Relaxed crystal structures

KLu2F7 (Cmmm), relaxed in r2SCAN+rVV10:
{"group": "Cmmm", "cell": {"a": 6.84, "b": 10.931, "c": 4.232}, "sites": [["K", "2c", 0.5, 0, 0.5], ["Lu", "4i", 0, 0.1949, 0], ["F", "2a", 0, 0, 0], ["F", "4j", 0, 0.2136, 0.5], ["F", "8p", 0.1897, 0.3582, 0]]}

Rb2KLuF6 (P21/c), relaxed in r2SCAN+rVV10:
{"group": "P2_1/n", "cell": {"a": 6.384, "b": 6.534, "c": 9.065, "beta": 90.24}, "sites": [["Lu", "2a", 0, 0, 0], ["K", "2d", 0, 0, 0.5], ["Rb", "4e", 0.512, 0.9561, 0.2491], ["F", "4e", 0.0851, 0.032, 0.2258], ["F", "4e", 0.7322, 0.1856, 0.0396], ["F", "4e", 0.1814, 0.2649, 0.9501]]}

NaLuF4 (Cmc21), relaxed in r2SCAN+rVV10:
{"group": "Cmc2_1", "cell": {"a": 4.178, "b": 16.722, "c": 5.558}, "sites": [["Na", "4a", 0.5, 0.2945, 0.455], ["Lu", "4a", 0, 0.4058, 0.0374], ["F", "4a", 0, 0.3002, 0.2463], ["F", "4a", 0, 0.3318, 0.7375], ["F", "4a", 0, 0.4839, 0.3476], ["F", "4a", 0.5, 0.3994, 0.0988]]}

K2HfF6 (P-3), relaxed in r2SCAN+rVV10:
{"group": "P-3", "cell": {"a": 5.898, "c": 4.535}, "sites": [["Hf", "1a", 0, 0, 0], ["K", "2d", "1/3", "2/3", 0.6955], ["F", "6g", 0.1276, 0.3269, 0.2383]]}

RbKLuF5 (C2/m), relaxed in r2SCAN+rVV10:
{"group": "C2/m", "cell": {"a": 6.643, "b": 11.498, "c": 7.144, "beta": 88.35}, "sites": [["Lu", "4i", 0.0812, 0, 0.2449], ["K", "4g", 0, 0.3408, 0], ["Rb", "4h", 0, 0.3392, 0.5], ["F", "4i", 0.4045, 0, 0.2398], ["F", "8j", 0.1304, 0.183, 0.2357], ["F", "4i", 0.1742, 0, 0.5506], ["F", "4i", 0.1775, 0, 0.9388]]}

K2LuF5 (Cmcm), relaxed in r2SCAN+rVV10:
{"group": "Cmcm", "cell": {"a": 11.146, "b": 6.568, "c": 7.105}, "sites": [["Lu", "4c", 0, 0.0817, 0.25], ["K", "8e", 0.3413, 0, 0], ["F", "4c", 0, 0.409, 0.25], ["F", "8g", 0.1887, 0.1326, 0.25], ["F", "8f", 0, 0.1784, 0.5555]]}

KHfF5 (C2221), relaxed in r2SCAN+rVV10:
{"group": "C222_1", "cell": {"a": 11.529, "b": 6.572, "c": 6.675}, "sites": [["Hf", "4b", 0, 0.0894, 0.25], ["K", "4a", 0.3379, 0, 0], ["F", "4b", 0, 0.3887, 0.25], ["F", "8c", 0.1712, 0.0873, 0.2495], ["F", "8c", 1.0035, 0.1684, 0.5592]]}

KNaLuF5 (C2/m), relaxed in r2SCAN+rVV10:
{"group": "C2/m", "cell": {"a": 6.556, "b": 10.33, "c": 7.003, "beta": 86.95}, "sites": [["Lu", "4i", 0.0822, 0, 0.2388], ["Na", "4g", 0, 0.3458, 0], ["K", "4h", 0, 0.3426, 0.5], ["F", "4i", 0.4124, 0, 0.2249], ["F", "8j", 0.1271, 0.2035, 0.2189], ["F", "4i", 0.1776, 0, 0.544], ["F", "4i", 0.1833, 0, 0.9326]]}

KNaLuF5 (C2221), relaxed in r2SCAN+rVV10:
{"group": "C222_1", "cell": {"a": 6.48, "b": 10.271, "c": 6.966}, "sites": [["K", "4b", 0, 0.1807, 0.25], ["Na", "4b", 0, 0.8631, 0.25], ["Lu", "4a", 0.579, 0, 0], ["F", "4a", 0.9118, 0, 0], ["F", "8c", 0.1165, 0.2994, 0.9389], ["F", "8c", 0.1811, 0.4626, 0.3047]]}

KNaLuF5 (P-1), relaxed in r2SCAN+rVV10:
{"group": "P-1", "cell": {"a": 6.538, "b": 6.007, "c": 6.878, "alpha": 86.7, "beta": 86, "gamma": 60.05}, "sites": [["Lu", "2i", 0.0929, -0.0057, 0.2381], ["Na", "2i", 0.6765, 0.6713, 0.0169], ["K", "2i", 0.6617, 0.6838, 0.5066], ["F", "2i", 0.4187, 0.0041, 0.2171], ["F", "2i", 0.9516, 0.3996, 0.2464], ["F", "2i", 0.3488, 0.5972, 0.1986], ["F", "2i", 0.2008, 0.9394, 0.5464], ["F", "2i", 0.1285, 0.0897, 0.9282]]}

KNaLuF5 (Ama2), relaxed in r2SCAN+rVV10:
{"group": "Ama2", "cell": {"a": 6.99, "b": 6.483, "c": 10.521}, "sites": [["Lu", "4b", 0.25, 0.0824, 0], ["Na", "4a", 0, 0, 0.3504], ["K", "4a", 0, 0, 0.6577], ["F", "4b", 0.25, 0.4166, 0.9866], ["F", "4b", 0.25, 0.1212, 0.203], ["F", "4b", 0.25, 0.1378, 0.8028], ["F", "8c", 0.5553, 0.1826, 0.9946]]}
